Relaxed structures: Pnma Ni3B(011) on P63/mmc Tb(0001)

3 cells of Ni3B(011) on 11 of Tb(0001), with [11-1] along [5-4-10]; the film is strained by +3.2% and +0.9% in the plane and −2.0% along its normal. The learned potential PET-MAD placed the film on the substrate, for up to three pairs of terminations. DFT then relaxed up to 6 Å on each side of the interface, with the rest of the substrate held and the rest of the film rigid, and the same atoms of each slab alone.

The interface (48 B, 144 Ni and 55 Tb atoms), relaxed in r2SCAN+rVV10:
247
Lattice="-1.8181 9.4469 0 -12.7264 -3.149 0 0 0 40.32" pbc="T T F"
Tb -10.909 -2.112 6.864
Tb -12.727 1.037 6.864
Tb -9.09 1.037 6.864
Tb -5.454 1.037 6.864
Tb -1.818 1.037 6.864
Tb -10.909 4.186 6.864
Tb -7.272 4.186 6.864
Tb -3.636 4.186 6.864
Tb -9.09 7.335 6.864
Tb -5.454 7.335 6.864
Tb -1.818 7.335 6.864
Tb -12.726 -1.053 9.599
Tb -9.09 -1.053 9.599
Tb -5.454 -1.053 9.599
Tb -10.908 2.096 9.599
Tb -7.272 2.096 9.599
Tb -3.636 2.096 9.599
Tb -12.726 5.245 9.599
Tb -9.09 5.245 9.599
Tb -5.454 5.245 9.599
Tb -1.818 5.245 9.599
Tb -3.636 8.394 9.599
Tb -10.908 -2.099 12.457
Tb -12.726 1.05 12.457
Tb -9.09 1.05 12.457
Tb -5.454 1.05 12.457
Tb -1.818 1.05 12.457
Tb -10.908 4.199 12.457
Tb -7.272 4.199 12.457
Tb -3.636 4.199 12.457
Tb -9.09 7.348 12.457
Tb -5.454 7.348 12.457
Tb -1.818 7.348 12.457
Tb -5.52 -1.176 15.07
Tb -5.395 5.163 15.064
Tb -3.682 8.472 15.125
Tb -12.794 -1.184 15.241
Tb -10.935 1.897 15.24
Tb -7.359 2.06 15.166
Tb -12.672 5.217 15.156
Tb -8.956 -0.996 15.296
Tb -3.672 2.158 15.548
Tb -9.197 5.229 15.517
Tb -1.77 5.342 15.57
Tb -5.466 7.185 17.542
Tb -6.865 4.077 17.87
Tb -5.761 0.556 17.975
Tb -10.382 -2.117 18.13
Tb -11.454 3.519 18.247
Tb -1.981 7.915 18.21
Tb -12.974 0.211 18.38
Tb -2.668 0.62 18.623
Tb -3.738 4.668 18.689
Tb -8.923 6.923 18.85
Tb -8.631 1.567 18.889
Ni -10.593 0.3 19.649
Ni -4.389 2.344 19.689
Ni -9.052 4.335 19.695
Ni -12.345 -2.525 19.796
Ni -1.645 5.748 19.772
Ni -6.57 7.854 19.815
B -5.896 5.91 19.908
B -8.951 -0.917 20.243
Ni -4.15 7.304 20.201
B -6.134 1.738 20.297
Ni -11.317 5.858 20.282
Ni -7.089 -0.165 20.38
Ni -6.479 3.778 20.357
B -3.001 9.131 20.443
Ni -1.587 1.93 20.541
Ni -12.133 1.97 20.516
B -10.763 3.995 20.601
B -1.138 4.064 20.658
Ni -7.544 5.86 21.038
Ni -10.606 -1.546 21.122
Ni -4.891 0.382 21.08
Ni -9.842 2.407 21.141
Ni -2.971 3.833 21.115
Ni -1.873 7.733 21.082
B -3.099 5.907 21.326
B -3.399 1.7 21.405
B -8.205 3.701 21.416
B -13.062 5.917 21.355
B -7.908 7.829 21.447
B -10.931 0.626 21.572
Ni -5.002 5.327 21.609
Ni -9.869 7.353 21.647
Ni -2.522 -0.11 21.748
Ni -12.737 -0.051 21.841
Ni -7.356 1.915 21.762
Ni -12.258 4.087 21.759
Ni -9.06 0.188 22
Ni -12.82 -2.514 22.149
Ni -4.99 2.749 22.077
Ni -9.719 4.861 22.096
Ni -6.032 7.579 22.137
Ni -1.282 5.494 22.161
Ni -6.463 -0.262 22.928
Ni -3.467 7.119 22.914
Ni -2.259 2.278 22.992
Ni -7.096 4.358 22.953
Ni -11.947 6.428 22.965
Ni -11.324 1.887 23.05
Ni -11.069 -0.676 23.32
Ni -4.141 0.654 23.317
Ni -8.946 2.731 23.326
Ni -3.353 4.634 23.305
Ni -13.849 4.853 23.328
Ni -8.144 6.683 23.261
B -7.996 0.917 23.606
B -5.232 4.05 23.628
B -10.054 6.159 23.639
B -13.049 -1.149 23.667
B -12.866 3.091 23.665
B -4.976 8.323 23.652
Ni -8.576 -1.302 23.959
Ni -1.539 -0.01 24.009
Ni -13.436 0.819 24.02
Ni -6.383 2.079 23.991
Ni -11.215 4.197 23.992
Ni -5.546 6.04 23.971
Ni -11.985 -2.566 24.618
Ni -9.71 0.784 24.62
Ni -4.117 2.686 24.613
Ni -8.946 4.777 24.611
Ni -1.893 6.042 24.612
Ni -6.723 8.127 24.607
B -10.338 -1.443 24.973
B -5.265 0.69 24.963
B -10.113 2.79 24.963
B -2.459 3.805 24.973
B -7.308 5.904 24.973
B -2.235 8.038 24.963
Ni -7.182 0.173 25.323
Ni -1.493 2.038 25.32
Ni -12.03 2.272 25.323
Ni -6.341 4.137 25.32
Ni -11.189 6.237 25.32
Ni -4.152 7.521 25.323
Ni -11.85 -0.25 25.645
Ni -3.373 0.404 25.644
Ni -8.222 2.504 25.644
Ni -13.07 4.603 25.644
Ni -3.972 4.998 25.645
Ni -8.82 7.098 25.645
Ni -9.212 -0.765 26.502
Ni -0.735 -0.111 26.5
Ni -5.584 1.988 26.5
Ni -10.432 4.087 26.5
Ni -1.334 4.483 26.502
Ni -6.182 6.582 26.502
Ni -11.092 -2.4 26.826
Ni -5.402 -0.535 26.824
Ni -10.25 1.565 26.824
Ni -3.214 2.849 26.826
Ni -8.062 4.948 26.826
Ni -2.372 6.813 26.824
B -7.321 -1.054 27.181
B -12.17 1.046 27.181
B -2.246 1.083 27.175
B -7.094 3.182 27.175
B -11.942 5.281 27.175
B -4.291 6.294 27.181
Ni -7.665 0.95 27.537
Ni -0.606 2.227 27.539
Ni -12.513 3.049 27.537
Ni -5.454 4.326 27.539
Ni -10.302 6.425 27.539
Ni -4.635 8.297 27.537
Ni -11.054 -0.35 28.145
Ni -3.996 0.925 28.147
Ni -8.845 3.025 28.147
Ni -3.176 4.898 28.145
Ni -13.693 5.124 28.147
Ni -8.024 6.997 28.145
B -12.226 -2.33 28.496
B -9.424 0.788 28.503
B -4.348 2.918 28.496
B -9.196 5.017 28.496
B -1.546 6.036 28.503
B -6.394 8.135 28.503
Ni -8.444 -0.977 28.861
Ni -1.427 0.317 28.867
Ni -13.292 1.123 28.861
Ni -6.276 2.417 28.867
Ni -11.124 4.516 28.867
Ni -5.413 6.371 28.861
Ni -6.071 -0.09 29.184
Ni -10.919 2.01 29.184
Ni -2.448 2.674 29.183
Ni -7.296 4.773 29.183
Ni -12.144 6.873 29.183
Ni -3.041 7.258 29.184
Ni -12.564 -1.042 30.009
Ni -3.451 -0.657 30.011
Ni -8.3 1.442 30.011
Ni -13.148 3.541 30.011
Ni -4.686 4.207 30.009
Ni -9.534 6.306 30.009
Ni -10.207 -0.173 30.336
Ni -4.474 1.674 30.327
Ni -9.322 3.773 30.327
Ni -2.329 5.076 30.336
Ni -14.17 5.873 30.327
Ni -7.177 7.175 30.336
B -9.231 -1.927 30.786
B -6.397 1.177 30.791
B -11.245 3.276 30.791
B -1.353 3.321 30.786
B -6.201 5.421 30.786
B -3.366 8.524 30.791
Ni -7.496 -0.786 31.018
Ni -1.971 1.148 31.017
Ni -12.344 1.314 31.018
Ni -6.819 3.247 31.017
Ni -11.667 5.347 31.017
Ni -4.466 6.562 31.018
Ni -11.051 -2.067 31.794
Ni -5.222 -0.261 31.783
Ni -10.07 1.838 31.783
Ni -3.173 3.181 31.794
Ni -8.021 5.281 31.794
Ni -2.192 7.086 31.783
B -11.215 -0.046 32.079
B -3.704 1.038 32.088
B -8.552 3.137 32.088
B -13.4 5.237 32.088
B -3.337 5.202 32.079
B -8.185 7.302 32.079
Ni -13.132 -0.639 32.369
Ni -7.644 1.309 32.372
Ni -12.493 3.409 32.372
Ni -5.254 4.609 32.369
Ni -10.102 6.708 32.369
Ni -4.614 8.657 32.372
Ni -9.323 -0.493 32.536
Ni -0.491 0.003 32.517
Ni -5.339 2.103 32.517
Ni -10.188 4.202 32.517
Ni -1.445 4.755 32.536
Ni -6.293 6.855 32.536
Ni -7.021 -0.841 33.339
Ni -11.869 1.258 33.339
Ni -3.991 6.507 33.339
Ni -2.328 1.436 33.351
Ni -7.176 3.535 33.351
Ni -12.024 5.634 33.351

The strained slab of Pnma Ni3B(011) alone (48 B and 144 Ni atoms), relaxed in r2SCAN+rVV10:
192
Lattice="-1.8181 9.4469 0 -12.7264 -3.149 0 0 0 26.88" pbc="T T F"
Ni -12.143 -2.875 6.678
Ni -9.867 0.48 6.687
Ni -4.267 2.375 6.678
Ni -9.116 4.475 6.677
Ni -1.99 5.726 6.686
Ni -6.835 7.825 6.687
B -9.003 -1.153 7.197
B -1.178 -0.238 7.21
B -6.028 1.86 7.21
B -10.877 3.959 7.208
B -1.125 4.093 7.197
B -5.974 6.19 7.197
Ni -7.301 -0.136 7.312
Ni -1.648 1.719 7.3
Ni -12.15 1.962 7.311
Ni -6.497 3.819 7.3
Ni -11.345 5.917 7.3
Ni -4.272 7.209 7.312
Ni -10.739 -1.468 7.945
Ni -5.014 0.384 7.942
Ni -9.863 2.484 7.942
Ni -2.862 3.78 7.945
Ni -7.711 5.88 7.944
Ni -1.985 7.731 7.942
B -6.163 -1.492 8.278
B -11.011 0.607 8.278
B -3.39 1.637 8.273
B -8.239 3.737 8.272
B -13.087 5.835 8.274
B -3.132 5.855 8.279
Ni -2.543 -0.181 8.542
Ni -12.89 -0.033 8.535
Ni -7.392 1.921 8.543
Ni -12.239 4.018 8.543
Ni -5.011 5.215 8.535
Ni -9.86 7.315 8.534
Ni -12.846 -2.492 8.964
Ni -9.127 0.225 8.963
Ni -4.968 2.756 8.964
Ni -9.817 4.856 8.964
Ni -1.248 5.472 8.963
Ni -6.097 7.571 8.963
Ni -6.497 -0.229 9.825
Ni -11.345 1.87 9.825
Ni -2.292 2.273 9.825
Ni -7.14 4.373 9.825
Ni -11.988 6.472 9.825
Ni -3.467 7.118 9.825
Ni -11.203 -0.645 10.141
Ni -4.139 0.63 10.146
Ni -8.988 2.73 10.146
Ni -3.325 4.603 10.141
Ni -13.835 4.829 10.146
Ni -8.174 6.703 10.14
B -8.034 0.951 10.479
B -0.393 1.969 10.485
B -12.883 3.049 10.479
B -5.241 4.069 10.485
B -10.089 6.168 10.485
B -5.004 8.297 10.479
Ni -8.609 -1.297 10.819
Ni -1.568 -0.006 10.824
Ni -13.457 0.802 10.819
Ni -6.416 2.093 10.824
Ni -11.265 4.192 10.824
Ni -5.579 6.051 10.819
Ni -12.019 -2.575 11.449
Ni -9.778 0.787 11.448
Ni -4.141 2.673 11.449
Ni -8.989 4.773 11.449
Ni -1.899 6.035 11.448
Ni -6.748 8.135 11.448
B -10.369 -1.441 11.807
B -5.296 0.693 11.798
B -10.144 2.792 11.798
B -2.49 3.808 11.807
B -7.339 5.907 11.807
B -2.266 8.04 11.798
Ni -7.213 0.176 12.158
Ni -1.524 2.041 12.155
Ni -12.061 2.275 12.158
Ni -6.372 4.14 12.155
Ni -11.22 6.239 12.155
Ni -4.183 7.523 12.158
Ni -11.881 -0.247 12.48
Ni -3.404 0.407 12.479
Ni -8.252 2.506 12.479
Ni -13.101 4.605 12.479
Ni -4.003 5.001 12.48
Ni -8.851 7.1 12.48
Ni -9.243 -0.763 13.337
Ni -0.766 -0.109 13.335
Ni -5.615 1.99 13.335
Ni -10.463 4.09 13.335
Ni -1.365 4.486 13.337
Ni -6.213 6.585 13.337
Ni -11.123 -2.397 13.661
Ni -5.433 -0.532 13.659
Ni -10.281 1.567 13.659
Ni -3.245 2.851 13.661
Ni -8.093 4.95 13.661
Ni -2.403 6.816 13.659
B -7.352 -1.051 14.016
B -12.201 1.048 14.016
B -2.277 1.085 14.01
B -7.125 3.184 14.01
B -11.973 5.284 14.01
B -4.322 6.296 14.016
Ni -7.696 0.952 14.372
Ni -0.637 2.229 14.374
Ni -12.544 3.052 14.372
Ni -5.485 4.328 14.374
Ni -10.333 6.428 14.374
Ni -4.666 8.3 14.372
Ni -11.085 -0.348 14.979
Ni -4.027 0.928 14.982
Ni -8.876 3.027 14.982
Ni -3.207 4.901 14.979
Ni -13.724 5.127 14.982
Ni -8.055 7 14.979
B -12.258 -2.328 15.331
B -9.455 0.79 15.338
B -4.379 2.921 15.331
B -9.227 5.02 15.331
B -1.577 6.039 15.338
B -6.425 8.138 15.338
Ni -8.475 -0.974 15.696
Ni -1.458 0.32 15.702
Ni -13.323 1.125 15.696
Ni -6.307 2.419 15.702
Ni -11.155 4.518 15.702
Ni -5.444 6.373 15.696
Ni -6.102 -0.087 16.019
Ni -10.95 2.012 16.019
Ni -2.479 2.677 16.018
Ni -7.327 4.776 16.018
Ni -12.175 6.875 16.018
Ni -3.072 7.261 16.019
Ni -12.595 -1.039 16.844
Ni -3.482 -0.655 16.846
Ni -8.331 1.445 16.846
Ni -13.179 3.544 16.846
Ni -4.716 4.209 16.844
Ni -9.565 6.308 16.844
Ni -10.238 -0.17 17.171
Ni -4.505 1.677 17.162
Ni -9.353 3.776 17.162
Ni -2.36 5.078 17.171
Ni -14.201 5.875 17.162
Ni -7.208 7.178 17.171
B -9.262 -1.924 17.621
B -6.428 1.179 17.626
B -11.276 3.279 17.626
B -1.384 3.324 17.621
B -6.232 5.423 17.621
B -3.397 8.527 17.626
Ni -7.527 -0.783 17.854
Ni -2.002 1.151 17.852
Ni -12.375 1.316 17.854
Ni -6.85 3.25 17.852
Ni -11.698 5.349 17.852
Ni -4.497 6.564 17.854
Ni -11.082 -2.064 18.629
Ni -5.253 -0.259 18.618
Ni -10.101 1.84 18.618
Ni -3.204 3.184 18.629
Ni -8.052 5.283 18.629
Ni -2.223 7.089 18.618
B -11.246 -0.043 18.914
B -3.735 1.041 18.923
B -8.583 3.14 18.923
B -13.431 5.239 18.923
B -3.368 5.205 18.914
B -8.216 7.304 18.914
Ni -13.163 -0.637 19.204
Ni -7.676 1.312 19.207
Ni -12.524 3.411 19.207
Ni -5.285 4.612 19.204
Ni -10.133 6.711 19.204
Ni -4.645 8.659 19.207
Ni -9.354 -0.49 19.371
Ni -0.522 0.006 19.352
Ni -5.37 2.105 19.352
Ni -10.219 4.204 19.352
Ni -1.476 4.758 19.371
Ni -6.324 6.857 19.371
Ni -7.052 -0.838 20.174
Ni -11.9 1.261 20.174
Ni -2.359 1.438 20.186
Ni -7.207 3.538 20.186
Ni -12.055 5.637 20.186
Ni -4.022 6.509 20.174
